Relaxed surfaces of ZrTi6N7 (R-3)

Miller indices refer to the conventional cell with roughly a = 8.0 Å, c = 7.4 Å. A slab's termination, or an adsorbate's site, needn't be the most stable one. Unless it was free, the lattice is the bulk crystal's, which may come from another functional.

A (3-2-12) slab (35 N, 30 Ti and 5 Zr atoms), relaxed in r2SCAN:
70
Lattice="6.7932 0 0 -1.3422 9.4982 0 0 0 23.6986" pbc="T T F"
N 6.791 0.001 7.473
N 2.711 1.292 7.512
N 5.502 2.692 7.51
N 1.315 4.1 7.504
N 4.108 5.497 7.504
N 0.023 6.792 7.541
N 2.734 8.14 7.536
Zr 3.41 3.396 7.553
Ti 4.75 0.613 7.695
Ti 0.644 2.02 7.688
Ti -0.621 4.794 7.704
Ti 2.039 6.175 7.69
Ti 4.783 7.449 7.7
Ti 0.706 8.812 7.703
N 2.061 6.109 9.649
N 4.711 0.704 9.715
Ti 2.739 1.362 9.709
N 0.704 2.088 9.708
Ti 5.442 2.744 9.702
N 3.398 3.398 9.686
Ti 1.344 4.062 9.684
N -0.658 4.751 9.709
Ti 4.135 5.423 9.692
Ti -0.003 6.766 9.704
N 4.75 7.409 9.727
Ti 2.723 8.157 9.701
N 0.752 8.799 9.727
Zr -1.335 9.496 9.731
N 2.725 1.36 11.849
Ti 0.73 2.057 11.842
N 5.453 2.715 11.773
Ti 3.399 3.363 11.811
N 1.357 4.023 11.835
Ti 6.108 4.765 11.813
N 4.139 5.401 11.84
Zr 2.054 6.109 11.849
N 6.791 0.005 11.925
Ti 4.721 0.663 11.857
N -0.03 6.816 11.858
Ti 4.794 7.453 11.886
N 2.752 8.195 11.864
Ti 0.709 8.855 11.888
N 4.747 0.632 13.99
Ti 2.712 1.358 13.989
N 0.74 2.016 13.984
Zr 5.443 2.722 13.967
N 3.357 3.419 13.972
Ti 1.385 4.061 13.998
N -0.641 4.809 13.971
Ti 4.112 5.452 13.995
N 2.047 6.108 14.049
Ti -0.026 6.795 14.007
N 4.766 7.467 13.989
Ti 2.764 8.156 14.015
N 0.711 8.819 14.012
Ti -1.333 9.474 13.996
Ti 4.807 0.699 16.011
Ti 0.701 2.107 16.003
Ti 3.403 3.406 15.995
Ti 6.118 4.769 15.998
Ti 2.07 6.043 16.008
Ti 4.73 7.424 15.994
Zr 0.698 8.822 16.145
N 6.742 0.028 16.188
N 2.74 1.428 16.187
N 5.454 2.718 16.225
N 1.375 4.078 16.162
N 4.086 5.426 16.157
N 0.001 6.721 16.195
N 2.794 8.117 16.195
